Relaxed structures from a DFT study of the Σ33 (118)[1-10] symmetric tilt grain boundary in fcc Cu

They can include metastable forms and reference structures, such as a clean host or a free molecule. Learned potentials proposed many of the starting structures, and made any amorphous part.

The cleaved cell (Cu158), relaxed in r2SCAN:
158
Lattice="2.5284 0 0 0 20.5406 0 0 0 47.9461" pbc="T T F"
Cu 0.632 19.05 6.492
Cu 0.632 16.551 6.894
Cu 1.896 5.298 7.13
Cu 0.632 14.037 7.341
Cu 1.896 2.768 7.445
Cu 1.896 0.222 7.774
Cu 0.632 11.452 7.791
Cu 1.896 9.187 7.882
Cu 0.632 6.993 8.43
Cu 1.896 18.15 8.351
Cu 1.896 15.616 8.804
Cu 0.632 4.308 8.944
Cu 1.896 13.114 9.25
Cu 0.632 1.75 9.317
Cu 1.896 10.705 9.79
Cu 0.632 19.784 9.784
Cu 1.896 8.294 10.169
Cu 0.632 17.22 10.299
Cu 1.896 5.862 10.459
Cu 0.632 14.703 10.795
Cu 1.896 3.343 10.874
Cu 1.896 0.829 11.288
Cu 0.632 12.261 11.306
Cu 0.632 9.811 11.767
Cu 1.896 18.835 11.752
Cu 0.632 7.357 12.127
Cu 1.896 16.299 12.269
Cu 0.632 4.901 12.442
Cu 0.632 2.402 12.825
Cu 1.896 13.804 12.826
Cu 0.632 20.42 13.239
Cu 1.896 11.346 13.333
Cu 0.632 17.894 13.719
Cu 1.896 8.89 13.752
Cu 1.896 6.428 14.089
Cu 0.632 15.396 14.261
Cu 1.896 3.954 14.393
Cu 1.896 1.446 14.753
Cu 0.632 12.881 14.866
Cu 1.896 19.468 15.179
Cu 0.632 10.424 15.353
Cu 0.632 7.958 15.724
Cu 1.896 16.987 15.71
Cu 0.632 5.467 16.027
Cu 1.896 14.514 16.245
Cu 0.632 2.983 16.308
Cu 0.632 0.477 16.669
Cu 1.896 11.956 16.944
Cu 0.632 18.576 17.167
Cu 1.896 9.485 17.377
Cu 1.896 6.968 17.664
Cu 0.632 16.123 17.727
Cu 1.896 4.454 17.953
Cu 1.896 1.966 18.2
Cu 0.632 13.689 18.216
Cu 1.896 20.155 18.664
Cu 0.632 10.989 19.05
Cu 1.896 17.745 19.169
Cu 0.632 8.433 19.318
Cu 0.632 5.902 19.562
Cu 0.632 3.278 19.819
Cu 1.896 15.316 19.788
Cu 1.896 12.893 20.127
Cu 1.896 1.208 20.612
Cu 0.632 19.4 20.652
Cu 1.896 9.775 21.053
Cu 1.896 7.293 21.245
Cu 0.632 17.01 21.179
Cu 1.896 4.678 21.347
Cu 0.632 11.81 21.84
Cu 0.632 14.376 21.844
Cu 0.632 2.762 22.341
Cu 0.632 0.26 22.562
Cu 1.896 18.663 22.842
Cu 0.632 5.919 22.957
Cu 1.896 16.19 23.063
Cu 0.632 8.393 23.172
Cu 1.896 10.528 23.455
Cu 1.896 13.027 23.675
Cu 1.896 1.544 24.177
Cu 1.896 4.107 24.18
Cu 0.632 14.944 24.668
Cu 1.896 6.741 24.842
Cu 0.632 17.565 24.773
Cu 0.632 20.048 24.965
Cu 1.896 9.132 25.372
Cu 0.632 11.474 25.408
Cu 0.632 2.623 25.894
Cu 0.632 5.047 26.229
Cu 1.896 13.545 26.195
Cu 1.896 16.171 26.45
Cu 1.896 18.704 26.695
Cu 0.632 7.476 26.852
Cu 1.896 0.714 26.961
Cu 0.632 9.888 27.364
Cu 1.896 3.421 27.804
Cu 0.632 12.24 27.824
Cu 0.632 14.722 28.066
Cu 1.896 5.855 28.295
Cu 0.632 17.236 28.354
Cu 0.632 19.753 28.644
Cu 1.896 8.308 28.855
Cu 0.632 1.684 29.073
Cu 1.896 10.754 29.358
Cu 1.896 13.256 29.715
Cu 0.632 4.243 29.771
Cu 1.896 15.736 29.987
Cu 0.632 6.718 30.31
Cu 1.896 18.225 30.289
Cu 1.896 0.151 30.659
Cu 0.632 9.202 30.843
Cu 1.896 2.608 31.148
Cu 0.632 11.723 31.284
Cu 0.632 14.223 31.638
Cu 1.896 5.123 31.759
Cu 0.632 16.695 31.934
Cu 1.896 7.625 32.3
Cu 0.632 19.156 32.269
Cu 0.632 1.071 32.685
Cu 1.896 10.156 32.786
Cu 0.632 3.529 33.187
Cu 1.896 12.682 33.218
Cu 1.896 15.171 33.582
Cu 0.632 6.033 33.742
Cu 1.896 17.626 33.893
Cu 1.896 20.079 34.242
Cu 0.632 8.566 34.26
Cu 1.896 1.986 34.703
Cu 0.632 11.107 34.735
Cu 1.896 4.445 35.205
Cu 0.632 13.64 35.183
Cu 0.632 16.119 35.548
Cu 1.896 6.954 35.714
Cu 0.632 18.582 35.853
Cu 0.632 0.424 36.231
Cu 1.896 9.505 36.22
Cu 0.632 2.871 36.723
Cu 1.896 12.055 36.682
Cu 0.632 5.345 37.204
Cu 1.896 14.626 37.174
Cu 1.896 17.166 37.481
Cu 0.632 7.877 37.672
Cu 1.896 1.225 38.197
Cu 0.632 10.453 38.179
Cu 0.632 19.404 38.22
Cu 0.632 12.977 38.62
Cu 1.896 3.726 38.734
Cu 1.896 6.266 39.174
Cu 0.632 15.734 39.153
Cu 1.896 8.812 39.609
Cu 1.896 17.883 39.789
Cu 0.632 2.093 40.18
Cu 1.896 11.446 40.174
Cu 1.896 20.386 40.171
Cu 1.896 14.007 40.405
Cu 0.632 4.686 40.627
Cu 0.632 7.217 41.072
Cu 0.632 9.732 41.454

The cleaved cell (Cu158), relaxed in r2SCAN:
158
Lattice="2.5284 0 0 0 20.5406 0 0 0 47.9461" pbc="T T F"
Cu 1.896 14.794 6.44
Cu 1.896 12.275 6.85
Cu 0.632 10.053 6.863
Cu 0.632 7.564 7.266
Cu 0.632 19.042 7.446
Cu 0.632 16.507 7.735
Cu 1.896 5.438 7.968
Cu 0.632 13.932 8.308
Cu 1.896 2.825 8.372
Cu 1.896 0.234 8.695
Cu 1.896 9.107 8.825
Cu 0.632 11.445 8.839
Cu 1.896 18.085 9.268
Cu 0.632 6.899 9.577
Cu 0.632 4.353 9.848
Cu 1.896 15.591 9.764
Cu 0.632 1.767 10.227
Cu 1.896 13.112 10.3
Cu 0.632 19.769 10.685
Cu 1.896 10.673 10.809
Cu 1.896 8.295 11.194
Cu 0.632 17.216 11.238
Cu 1.896 5.827 11.488
Cu 1.896 3.338 11.804
Cu 0.632 14.709 11.781
Cu 1.896 0.824 12.198
Cu 0.632 12.246 12.318
Cu 1.896 18.84 12.677
Cu 0.632 9.795 12.79
Cu 0.632 7.336 13.14
Cu 1.896 16.309 13.221
Cu 0.632 4.869 13.433
Cu 0.632 2.385 13.764
Cu 1.896 13.801 13.811
Cu 0.632 20.42 14.168
Cu 1.896 11.336 14.335
Cu 0.632 17.904 14.659
Cu 1.896 8.871 14.758
Cu 1.896 6.4 15.083
Cu 0.632 15.404 15.215
Cu 1.896 3.924 15.364
Cu 1.896 1.432 15.698
Cu 0.632 12.877 15.852
Cu 1.896 19.471 16.122
Cu 0.632 10.411 16.351
Cu 0.632 7.934 16.72
Cu 1.896 16.995 16.657
Cu 0.632 5.441 17.019
Cu 1.896 14.521 17.203
Cu 0.632 2.961 17.282
Cu 0.632 0.471 17.629
Cu 1.896 11.946 17.928
Cu 0.632 18.575 18.119
Cu 1.896 9.467 18.361
Cu 1.896 6.943 18.648
Cu 0.632 16.128 18.679
Cu 1.896 4.427 18.934
Cu 1.896 1.951 19.171
Cu 0.632 13.697 19.172
Cu 1.896 20.144 19.623
Cu 0.632 10.967 20.03
Cu 1.896 17.74 20.126
Cu 0.632 8.408 20.297
Cu 0.632 5.875 20.546
Cu 1.896 15.312 20.744
Cu 0.632 3.253 20.804
Cu 1.896 12.885 21.076
Cu 1.896 1.187 21.588
Cu 0.632 19.393 21.615
Cu 1.896 9.75 22.023
Cu 0.632 17.003 22.134
Cu 1.896 7.27 22.22
Cu 1.896 4.653 22.33
Cu 0.632 11.792 22.786
Cu 0.632 14.361 22.793
Cu 0.632 2.739 23.325
Cu 0.632 0.243 23.537
Cu 1.896 18.645 23.806
Cu 0.632 5.901 23.933
Cu 1.896 16.171 24.013
Cu 0.632 8.375 24.14
Cu 1.896 10.513 24.409
Cu 1.896 13.01 24.621
Cu 1.896 1.522 25.16
Cu 1.896 4.091 25.153
Cu 0.632 14.923 25.616
Cu 0.632 17.54 25.726
Cu 1.896 6.733 25.812
Cu 0.632 20.02 25.923
Cu 1.896 9.123 26.331
Cu 0.632 11.457 26.358
Cu 0.632 2.615 26.871
Cu 1.896 13.524 27.142
Cu 0.632 5.042 27.202
Cu 1.896 16.146 27.4
Cu 1.896 18.678 27.649
Cu 0.632 7.47 27.82
Cu 1.896 0.696 27.916
Cu 0.632 9.874 28.324
Cu 1.896 3.426 28.774
Cu 0.632 12.222 28.775
Cu 0.632 14.697 29.012
Cu 1.896 5.858 29.267
Cu 0.632 17.213 29.298
Cu 0.632 19.737 29.585
Cu 1.896 8.305 29.827
Cu 0.632 1.675 30.018
Cu 1.896 10.741 30.317
Cu 0.632 4.251 30.743
Cu 1.896 13.232 30.664
Cu 1.896 15.711 30.928
Cu 1.896 18.205 31.226
Cu 0.632 6.725 31.289
Cu 1.896 0.141 31.595
Cu 0.632 9.2 31.824
Cu 1.896 2.607 32.094
Cu 0.632 11.703 32.248
Cu 0.632 14.195 32.582
Cu 1.896 5.134 32.731
Cu 0.632 16.67 32.864
Cu 0.632 19.141 33.188
Cu 1.896 7.633 33.287
Cu 0.632 1.066 33.611
Cu 1.896 10.15 33.778
Cu 0.632 3.53 34.135
Cu 1.896 12.655 34.183
Cu 1.896 15.14 34.513
Cu 0.632 6.039 34.725
Cu 1.896 17.607 34.806
Cu 1.896 20.066 35.156
Cu 0.632 8.57 35.269
Cu 1.896 1.976 35.628
Cu 0.632 11.095 35.748
Cu 0.632 13.608 36.142
Cu 1.896 4.439 36.165
Cu 0.632 16.097 36.458
Cu 1.896 6.946 36.709
Cu 0.632 18.565 36.752
Cu 0.632 0.403 37.138
Cu 1.896 9.499 37.261
Cu 0.632 2.842 37.646
Cu 1.896 12.038 37.719
Cu 1.896 14.623 38.098
Cu 0.632 5.321 38.182
Cu 1.896 17.17 38.369
Cu 0.632 7.814 38.678
Cu 1.896 1.175 39.107
Cu 0.632 19.378 39.121
Cu 0.632 10.505 39.251
Cu 1.896 3.661 39.638
Cu 0.632 13.095 39.574
Cu 0.632 15.708 39.978
Cu 1.896 6.237 40.211
Cu 1.896 8.772 40.5
Cu 1.896 17.835 40.68
Cu 0.632 2.004 41.096
Cu 1.896 20.323 41.083
Cu 0.632 4.524 41.506
